Relaxed structures from a DFT study of AlMe2Cl adsorbed on fluorinated wurtzite ZnO(10-10), with 11.9 F per nm²

They can include metastable forms and reference structures, such as a clean host or a free molecule. Learned potentials proposed many of the starting structures, and made any amorphous part.

A slab (F32O48Zn64), relaxed in r2SCAN+rVV10 with the first 72 atoms held:
144
Lattice="12.9027 0 0 0 10.3924 0 0 0 30" pbc="T T F"
F 0.228 5.084 5
F 6.679 5.086 5.002
F 0.231 10.291 5
F 6.679 10.28 5.001
F 3.348 4.795 5.56
F 9.8 4.792 5.567
F 3.35 9.99 5.565
F 9.803 9.985 5.575
Zn 5.143 0.086 6.165
Zn 11.598 0.092 6.163
Zn 5.142 5.278 6.165
Zn 11.596 5.282 6.166
Zn 1.609 5.006 6.352
Zn 8.059 5.004 6.354
Zn 1.609 10.204 6.354
Zn 8.057 10.197 6.355
O 4.894 1.881 6.752
O 11.345 1.885 6.753
O 4.891 7.072 6.755
O 11.343 7.074 6.755
F 1.657 1.815 6.924
F 8.106 1.809 6.923
F 1.655 7.01 6.924
F 8.105 7.008 6.924
Zn 6.365 2.623 7.646
Zn 12.816 2.628 7.646
O 0.067 4.546 7.565
O 6.515 4.541 7.564
Zn 6.362 7.818 7.645
Zn 12.815 7.821 7.645
O 0.065 9.74 7.562
O 6.511 9.736 7.564
Zn 3.394 2.386 7.68
Zn 9.843 2.387 7.68
Zn 3.392 7.582 7.68
Zn 9.842 7.583 7.68
F 2.96 4.326 7.984
F 9.396 4.321 7.989
F 2.952 9.521 7.987
F 9.393 9.515 7.994
Zn 0.012 5.168 9.414
Zn 6.463 5.165 9.413
Zn 0.011 10.362 9.412
Zn 6.462 10.361 9.413
O 0.015 1.943 9.505
O 6.466 1.941 9.506
O 0.015 7.141 9.506
O 6.466 7.138 9.506
O 3.229 1.921 9.574
O 9.68 1.92 9.573
O 3.228 7.118 9.574
O 9.68 7.115 9.574
Zn 3.212 5.186 9.766
Zn 9.664 5.185 9.766
Zn 3.213 10.382 9.767
Zn 9.664 10.382 9.767
Zn 1.595 2.583 10.441
Zn 4.875 2.57 10.447
Zn 8.046 2.583 10.441
Zn 11.327 2.569 10.447
Zn 1.595 7.781 10.441
Zn 4.876 7.765 10.447
Zn 8.047 7.78 10.441
Zn 11.326 7.766 10.447
O 1.552 4.545 10.519
O 4.884 4.542 10.481
O 8.002 4.544 10.52
O 11.336 4.541 10.481
O 1.551 9.742 10.519
O 4.884 9.737 10.481
O 8.002 9.741 10.52
O 11.336 9.738 10.481
O 11.342 1.941 12.345
O 1.54 1.961 12.304
O 4.91 1.968 12.348
O 7.982 1.97 12.319
Zn 11.376 5.175 12.338
O 4.877 7.137 12.311
O 8.004 7.118 12.297
O 1.559 7.169 12.327
O 11.364 7.151 12.349
Zn 4.916 10.39 12.342
Zn 1.565 0 12.369
Zn 8.019 0.007 12.38
Zn 8 5.143 12.407
Zn 1.568 5.205 12.369
Zn 4.94 5.162 12.364
Zn 11.341 10.358 12.355
Zn 3.217 2.6 13.002
Zn 3.227 7.827 13.025
Zn 9.665 7.755 13.03
Zn 9.658 2.579 13.061
O 3.231 4.536 13.178
O 9.72 4.519 13.163
O 9.675 9.687 13.203
O 3.238 9.762 13.213
O 0.02 4.557 13.347
O 0.01 9.748 13.332
O 6.459 9.712 13.309
Zn 0.01 2.585 13.419
O 6.449 4.588 13.432
Zn 6.458 7.739 13.357
Zn 0.021 7.783 13.441
Zn 6.47 2.614 13.487
F 9.399 1.629 14.799
F 2.943 1.807 14.812
F 9.392 6.852 14.814
F 3.236 6.955 14.835
Zn 3.458 4.894 15.055
Zn 9.889 4.9 15.076
Zn 9.826 10.1 15.113
Zn 3.368 10.286 15.102
Zn 12.82 0.071 15.172
Zn 12.836 5.227 15.209
O 6.396 7.217 15.231
Zn 6.331 10.318 15.178
O 6.468 1.835 15.274
O 0.08 1.98 15.275
O 0.116 7.148 15.293
F 8.196 4.027 15.493
Zn 6.491 5.218 15.46
F 1.703 4.438 15.879
F 8.088 9.498 15.904
F 1.661 9.625 15.887
O 11.357 9.693 16.035
O 4.887 4.429 16.086
O 11.355 4.492 16.094
O 4.808 9.642 16.059
Zn 4.799 7.752 16.166
Zn 8.102 7.469 16.361
Zn 8.064 2.271 16.457
Zn 1.617 2.449 16.488
Zn 1.564 7.647 16.532
Zn 5.155 2.636 16.666
Zn 11.594 2.687 16.673
Zn 11.607 7.929 16.687
F 7.472 5.86 17.142
F 9.826 2.109 17.232
F 3.349 2.127 17.25
F 3.278 7.369 17.292
F 9.815 7.576 17.261
F 6.7 2.408 17.819
F 0.238 2.546 17.835
F 0.2 7.75 17.885
